Relaxed structures from a DFT study of one Xe atom on free-standing monolayer h-BN with a four-atom hole (one N and its three neighbours) whose 6 rim atoms are replaced by O

They can include metastable forms, forms that only their symmetry keeps from distorting, and reference structures, such as a clean host or a free molecule. Many lattices were held, and may come from another functional. Learned potentials proposed many of the starting structures, and made any amorphous part.

A sheet (33 B, 29 N, 6 O and 1 Xe atoms), relaxed in r2SCAN+rVV10:
69
Lattice="14.9898 0 0 -7.4949 12.9816 0 0 0 14" pbc="T T F"
O -1.202 2.253 5.637
O 1.202 2.253 5.634
O -6.145 10.814 5.629
O 6.144 10.814 5.638
B -4.966 11.521 5.646
O -4.943 12.896 5.628
O 4.942 12.896 5.639
N 7.495 0.002 5.694
B 3.711 0.671 5.651
B 6.24 0.72 5.68
B 8.749 0.72 5.682
B 11.278 0.671 5.658
N 3.684 2.127 5.652
N 11.305 2.127 5.658
N 6.231 2.161 5.669
N 8.758 2.161 5.671
B 0 2.921 5.652
B 2.437 2.879 5.654
B 4.959 2.863 5.664
B 7.495 2.882 5.67
B 10.03 2.863 5.667
B 12.553 2.879 5.658
N -2.491 4.326 5.681
N 2.49 4.326 5.678
N 4.987 4.316 5.669
N 7.495 4.327 5.668
N 10.002 4.316 5.672
N 0 4.356 5.687
B 3.743 5.044 5.681
B 6.243 5.05 5.67
B 8.746 5.05 5.671
B 11.246 5.044 5.684
B -1.251 5.062 5.696
B 1.251 5.062 5.695
N -1.251 6.498 5.717
N 1.25 6.498 5.716
N 3.749 6.49 5.694
N 6.251 6.504 5.671
N 8.738 6.505 5.671
N 11.24 6.49 5.696
B -2.5 7.211 5.712
B 0 7.215 5.723
B 2.499 7.211 5.71
B 4.998 7.217 5.682
B 9.991 7.217 5.683
B 7.495 7.255 5.666
N -2.493 8.649 5.716
N 2.492 8.649 5.715
N -4.994 8.662 5.678
N 0 8.654 5.73
N 4.994 8.662 5.679
N 7.495 8.727 5.655
B -3.737 9.367 5.693
B -1.247 9.374 5.722
B 1.246 9.374 5.722
B 3.736 9.367 5.695
B 6.22 9.432 5.656
B 8.769 9.432 5.653
N -3.723 10.803 5.683
N -1.243 10.815 5.714
N 1.242 10.815 5.715
N 3.722 10.803 5.687
B -2.486 11.534 5.692
B 0 11.541 5.709
B 2.485 11.534 5.695
B 4.965 11.521 5.654
N -2.504 12.975 5.675
N 2.503 12.975 5.68
Xe -7.489 12.979 8.372

A sheet (33 B, 29 N, 6 O and 1 Xe atoms), relaxed in r2SCAN+rVV10:
69
Lattice="14.9898 0 0 -7.4949 12.9816 0 0 0 14" pbc="T T F"
Xe -7.436 12.967 5.622
N 7.498 0.001 8.316
B 6.243 0.719 8.328
B 8.753 0.719 8.321
B 11.282 0.67 8.334
N 3.688 2.127 8.347
N 11.308 2.127 8.335
N 6.234 2.161 8.335
N 8.762 2.161 8.329
O -1.199 2.252 8.347
B 0.003 2.92 8.341
B 2.44 2.878 8.343
B 4.963 2.863 8.339
B 7.498 2.881 8.333
B 10.034 2.863 8.331
B 12.556 2.878 8.336
N -2.487 4.325 8.323
N 2.494 4.325 8.327
N 4.99 4.315 8.334
N 7.498 4.326 8.335
N 10.006 4.315 8.331
N 0.003 4.356 8.32
B 3.747 5.044 8.326
B 6.247 5.049 8.335
B 8.75 5.049 8.334
B 11.25 5.044 8.325
B -1.248 5.062 8.314
B 1.254 5.062 8.315
N -3.746 6.489 8.321
N -1.247 6.498 8.303
N 1.254 6.498 8.301
N 3.753 6.489 8.316
N 6.254 6.504 8.335
N 8.742 6.504 8.338
B -2.496 7.211 8.31
B 0.003 7.215 8.297
B 2.503 7.21 8.304
B 5.001 7.217 8.325
B 9.995 7.217 8.332
B 7.498 7.254 8.341
N -2.489 8.649 8.309
N 2.496 8.649 8.299
N -4.991 8.661 8.34
N 0.003 8.654 8.293
N 4.997 8.661 8.325
B -3.733 9.366 8.328
B -1.243 9.373 8.301
B 1.249 9.373 8.295
B 3.739 9.366 8.312
B 6.224 9.431 8.344
N -3.719 10.803 8.336
N -1.239 10.815 8.307
N 1.245 10.815 8.299
N 3.725 10.803 8.315
B -2.482 11.533 8.325
B 0.003 11.54 8.306
B 2.489 11.533 8.31
B 4.969 11.52 8.339
O 4.946 12.895 8.347
N -2.5 12.975 8.335
N 2.507 12.975 8.32
B 3.715 0.67 8.353
O 1.205 2.253 8.353
N 7.498 8.726 8.35
B 8.773 9.431 8.357
O -6.141 10.813 8.378
O 6.148 10.813 8.354
B -4.962 11.52 8.364
O -4.939 12.895 8.377
